Relaxed surfaces of Hf2Pt2In (P42/mnm)

Miller indices refer to the conventional cell with roughly a = 7.5 Å, c = 6.7 Å. A slab's termination, or an adsorbate's site, needn't be the most stable one. Unless it was free, the lattice is the bulk crystal's, which may come from another functional.

A (101) slab (16 Hf, 8 In and 16 Pt atoms), relaxed in RPBE:
40
Lattice="7.6076 0 0 0 10.2422 0 0 0 24.2886" pbc="T T F"
Pt 4.887 1.322 7.805
Pt 6.524 6.443 7.805
Hf 6.296 3.665 8.142
Hf 5.116 8.786 8.142
In 0.033 0.638 8.231
In 3.771 5.759 8.231
Pt 1.096 4.914 8.766
Pt 2.708 10.035 8.766
Hf 2.531 2.621 8.936
Hf 1.273 7.742 8.936
Pt 4.799 3.78 10.304
Pt 6.613 8.901 10.304
Hf 4.877 0.878 10.439
Hf 6.535 5.999 10.439
In 7.576 2.917 10.914
In 3.836 8.038 10.914
Hf 2.39 5.09 11.215
Hf 1.414 10.211 11.215
Pt 2.813 2.334 11.702
Pt 0.991 7.455 11.702
Pt 6.617 0.669 12.587
Pt 4.794 5.79 12.587
Hf 5.218 3.034 13.073
Hf 6.193 8.155 13.073
In 3.772 0.085 13.374
In 0.032 5.207 13.374
Hf 1.073 2.125 13.849
Hf 2.731 7.246 13.849
Pt 2.809 4.344 13.984
Pt 0.995 9.465 13.984
Hf 6.335 0.382 15.353
Hf 5.077 5.503 15.353
Pt 6.512 3.21 15.523
Pt 4.899 8.331 15.523
In 3.836 2.365 16.057
Hf 1.312 4.459 16.146
In 7.575 7.486 16.057
Hf 2.492 9.58 16.146
Pt 1.084 1.681 16.484
Pt 2.72 6.802 16.484

A (101) slab with C added as an adsorbate (1 C, 16 Hf, 8 In and 16 Pt atoms), relaxed in RPBE with the first 24 atoms held:
41
Lattice="7.6076 0 0 0 10.2422 0 0 0 24.2886" pbc="T T F"
Pt 4.887 1.322 6.555
Pt 6.524 6.443 6.555
Hf 6.296 3.665 6.892
Hf 5.116 8.786 6.892
In 0.033 0.638 6.981
In 3.771 5.759 6.981
Pt 1.096 4.914 7.516
Pt 2.708 10.035 7.516
Hf 2.531 2.621 7.686
Hf 1.273 7.742 7.686
Pt 4.799 3.78 9.054
Pt 6.613 8.901 9.054
Hf 4.877 0.878 9.189
Hf 6.535 5.999 9.189
In 7.576 2.917 9.664
In 3.836 8.038 9.664
Hf 2.39 5.09 9.965
Hf 1.414 10.211 9.965
Pt 2.813 2.334 10.452
Pt 0.991 7.455 10.452
Pt 6.617 0.669 11.337
Pt 4.794 5.79 11.337
Hf 5.218 3.034 11.823
Hf 6.193 8.155 11.823
In 3.774 0.098 12.137
In 0.013 5.203 12.133
Hf 1.072 2.13 12.619
Hf 2.711 7.232 12.639
Pt 2.808 4.313 12.68
Pt 1.019 9.45 12.68
Hf 6.385 0.522 14.127
Hf 4.966 5.523 14.106
Pt 6.525 3.33 14.275
Pt 4.917 8.319 14.3
C 4.308 0.197 14.56
In 7.536 7.491 14.775
Hf 1.392 4.531 14.884
In 3.881 2.518 15.045
Hf 2.377 9.699 14.957
Pt 1.066 1.814 15.301
Pt 2.672 6.863 15.271

A (101) slab with C added as an adsorbate (1 C, 16 Hf, 8 In and 16 Pt atoms), relaxed in RPBE with the first 24 atoms held:
41
Lattice="7.6076 0 0 0 10.2422 0 0 0 24.2886" pbc="T T F"
Pt 4.887 1.322 6.555
Pt 6.524 6.443 6.555
Hf 6.296 3.665 6.892
Hf 5.116 8.786 6.892
In 0.033 0.638 6.981
In 3.771 5.759 6.981
Pt 1.096 4.914 7.516
Pt 2.708 10.035 7.516
Hf 2.531 2.621 7.686
Hf 1.273 7.742 7.686
Pt 4.799 3.78 9.054
Pt 6.613 8.901 9.054
Hf 4.877 0.878 9.189
Hf 6.535 5.999 9.189
In 7.576 2.917 9.664
In 3.836 8.038 9.664
Hf 2.39 5.09 9.965
Hf 1.414 10.211 9.965
Pt 2.813 2.334 10.452
Pt 0.991 7.455 10.452
Pt 6.617 0.669 11.337
Pt 4.794 5.79 11.337
Hf 5.218 3.034 11.823
Hf 6.193 8.155 11.823
In 3.775 0.087 12.079
In 0.041 5.2 12.146
Hf 1.06 2.14 12.583
Hf 2.771 7.302 12.578
Pt 2.787 4.324 12.739
Pt 1.012 9.496 12.756
Hf 6.301 0.375 14.087
Pt 6.459 3.11 14.233
Hf 5.116 5.47 14.171
Pt 4.94 8.309 14.284
In 0.011 7.52 14.82
Hf 2.603 9.607 14.892
Hf 1.193 4.375 15.026
C 3.283 4.717 14.961
In 3.82 2.411 15.06
Pt 1.034 1.585 15.191
Pt 2.677 6.862 15.189
